Relaxed structures: P-3m1 Pr2O2S(01-11) on P42/mnm SnO2(100)

2 cells of Pr2O2S(01-11) on 4 of SnO2(100), with [1-213] along [01-2]; the film is strained by +1.7% and −2.5% in the plane and +0.5% along its normal. The learned potential PET-MAD placed the film on the substrate, for up to three pairs of terminations. DFT then relaxed up to 6 Å on each side of the interface, with the rest of the substrate held and the rest of the film rigid, and the same atoms of each slab alone.

The interface (88 O, 24 Pr, 12 S and 32 Sn atoms), relaxed in r2SCAN+rVV10:
156
Lattice="6.4097 4.7519 0 -6.4097 4.7519 0 0 0 51.2" pbc="T T F"
O -0.001 1.725 6.823
O -3.206 6.477 6.823
O -0.001 6.477 6.823
O 3.204 6.477 6.823
Sn -1.603 2.321 7.857
Sn 1.601 2.321 7.857
Sn -1.604 7.073 7.857
Sn 1.601 7.073 7.857
O -3.205 3.425 8.717
O 0 3.425 8.717
O 3.205 3.425 8.717
O 0 8.177 8.717
O -4.809 5.725 9.374
O -1.604 5.725 9.374
O 1.601 5.725 9.374
O 4.806 5.725 9.374
Sn -0.001 0.005 10.259
Sn -3.206 4.757 10.259
Sn -0.001 4.757 10.259
Sn 3.203 4.757 10.259
O -4.809 3.822 11.167
O -1.604 3.822 11.167
O 1.601 3.822 11.167
O 4.806 3.822 11.167
O 0 1.451 11.718
O -3.205 6.203 11.718
O 0 6.203 11.718
O 3.205 6.203 11.718
Sn -1.602 2.376 12.631
Sn 1.602 2.376 12.631
Sn -1.602 7.128 12.631
Sn 1.602 7.128 12.631
O -3.205 3.299 13.555
O 0 3.3 13.555
O 3.205 3.299 13.555
O 0 8.052 13.555
O -4.807 5.676 14.084
O -1.602 5.676 14.084
O 1.602 5.675 14.084
O 4.807 5.676 14.084
Sn 0 0 15.007
Sn -3.205 4.752 15.007
Sn 0 4.752 15.007
Sn 3.205 4.752 15.007
O -4.807 3.828 15.931
O -1.602 3.828 15.931
O 1.602 3.828 15.931
O 4.807 3.828 15.931
O 0 1.452 16.459
O -3.205 6.204 16.459
O 0 6.204 16.459
O 3.205 6.204 16.459
Sn -1.602 2.376 17.383
Sn 1.602 2.376 17.383
Sn -1.602 7.128 17.383
Sn 1.602 7.128 17.383
O -3.205 3.299 18.307
O 0 3.3 18.307
O 3.205 3.299 18.307
O 0 8.052 18.307
O -4.807 5.676 18.835
O -1.602 5.676 18.835
O 1.602 5.675 18.835
O 4.807 5.676 18.835
Sn 0 0 19.759
Sn -3.205 4.752 19.759
Sn 0 4.752 19.759
Sn 3.205 4.752 19.759
O -4.796 3.811 20.67
O -1.605 3.807 20.667
O 1.602 3.839 20.686
O 4.8 3.833 20.654
O -3.246 6.225 21.207
O 0.011 6.194 21.204
O 3.214 6.164 21.247
O 0.021 1.425 21.261
Sn -1.597 2.348 22.143
Sn -1.632 7.15 22.083
Sn 1.621 7.101 22.129
Sn 1.607 2.433 22.169
O 0.002 8.085 22.908
O -3.175 3.332 23.028
O -0.035 3.355 23.02
O 3.207 3.368 23.092
O -1.619 5.694 23.462
O -4.822 5.823 23.716
O 1.596 5.8 23.74
O 4.829 5.805 23.752
Sn 0.03 9.361 24.417
Sn -3.214 4.772 24.474
Sn -0.032 4.759 24.459
Sn 3.187 4.732 24.736
O -4.745 3.776 25.306
O 4.91 3.839 25.415
O 1.414 3.818 25.459
O -1.629 4.696 25.733
O 3.144 5.446 26.636
O -0.087 7.574 27.406
Pr 2.135 7.34 27.686
Pr 5.31 4.832 27.773
S -4.434 5.49 27.805
Pr 1.698 3.565 27.944
S -1.188 2.974 27.99
Pr -1.44 5.913 28.1
O 3.883 3.291 28.786
O 0.912 5.527 28.802
O 2.479 7.627 30.042
O 5.671 5.194 30.099
Pr -1.669 2.508 30.818
Pr -4.895 4.889 30.817
S -1.852 5.435 30.948
S 1.328 3.035 30.974
Pr 1.159 5.948 31.122
Pr 4.318 3.571 31.152
O 3.387 5.609 31.915
O 0.188 7.975 31.915
O -1.34 2.857 33.165
O -4.545 5.233 33.165
Pr 0.927 2.541 33.927
Pr -2.278 4.917 33.927
S 3.933 3.056 34.084
S 0.728 5.432 34.084
Pr 3.735 5.952 34.243
Pr 0.53 8.328 34.243
O -0.411 0.883 35.01
O -3.616 3.259 35.01
O 1.237 2.873 36.271
O -1.968 5.25 36.271
Pr 0.299 4.933 37.033
Pr -2.906 7.309 37.033
S 3.305 5.448 37.19
S 0.1 7.824 37.19
Pr -0.098 1.216 37.349
Pr -3.303 3.592 37.349
O -1.039 3.275 38.116
O -4.244 5.651 38.116
O 3.814 2.89 39.377
O 0.609 5.266 39.377
Pr 2.878 4.937 40.128
Pr -0.327 7.313 40.128
S -0.521 0.717 40.313
S -3.726 3.093 40.313
Pr -0.716 3.62 40.511
Pr -3.921 5.996 40.511
O 1.553 3.291 41.276
O -1.651 5.667 41.276
O 3.22 5.307 42.432
O 0.015 7.683 42.432
Pr 5.452 4.947 43.206
Pr 2.247 7.323 43.206
S -1.165 3.072 43.599
Pr 1.914 3.663 43.631
S -4.369 5.448 43.599
Pr -1.291 6.039 43.631
O 4.186 3.334 44.205
O 0.981 5.71 44.205

The strained slab of P-3m1 Pr2O2S(01-11) alone (24 O, 24 Pr and 12 S atoms), relaxed in r2SCAN+rVV10:
60
Lattice="6.4097 4.7519 0 -6.4097 4.7519 0 0 0 30.24" pbc="T T F"
O 3.024 5.155 6.596
O -0.18 7.531 6.596
S -1.237 3.036 7.244
Pr 5.276 4.813 7.203
S -4.441 5.412 7.244
Pr 2.071 7.189 7.203
Pr 1.748 3.535 7.62
Pr -1.457 5.911 7.62
O 3.976 3.176 8.379
O 0.771 5.552 8.379
O 5.671 5.212 9.516
O 2.466 7.588 9.516
Pr -1.682 2.502 10.267
Pr -4.887 4.878 10.267
S 1.333 3.031 10.477
S -1.871 5.407 10.477
Pr 4.347 3.567 10.658
Pr 1.142 5.943 10.658
O 3.397 5.609 11.389
O 0.192 7.985 11.389
O -1.349 2.842 12.651
O -4.554 5.218 12.651
Pr 0.917 2.525 13.413
Pr -2.288 4.901 13.413
S 3.923 3.041 13.57
S 0.718 5.417 13.57
Pr 3.726 5.937 13.729
Pr 0.521 8.313 13.729
O -0.42 0.868 14.496
O -3.625 3.244 14.496
O 1.227 2.858 15.757
O -1.977 5.234 15.757
Pr 0.289 4.917 16.519
Pr -2.916 7.293 16.519
S 3.295 5.433 16.676
S 0.09 7.809 16.676
Pr -0.107 1.201 16.835
Pr -3.312 3.577 16.835
O -1.048 3.26 17.602
O -4.253 5.636 17.602
O 3.804 2.874 18.863
O 0.599 5.25 18.863
Pr 2.868 4.921 19.614
Pr -0.337 7.297 19.614
S -0.53 0.701 19.799
S -3.735 3.077 19.799
Pr -0.726 3.605 19.996
Pr -3.93 5.981 19.996
O 1.544 3.275 20.762
O -1.661 5.651 20.762
O 3.211 5.292 21.918
O 0.006 7.668 21.918
Pr 5.443 4.932 22.691
Pr 2.238 7.308 22.691
S -1.174 3.057 23.085
Pr 1.905 3.648 23.117
S -4.379 5.433 23.085
Pr -1.3 6.024 23.117
O 4.176 3.318 23.691
O 0.971 5.694 23.691
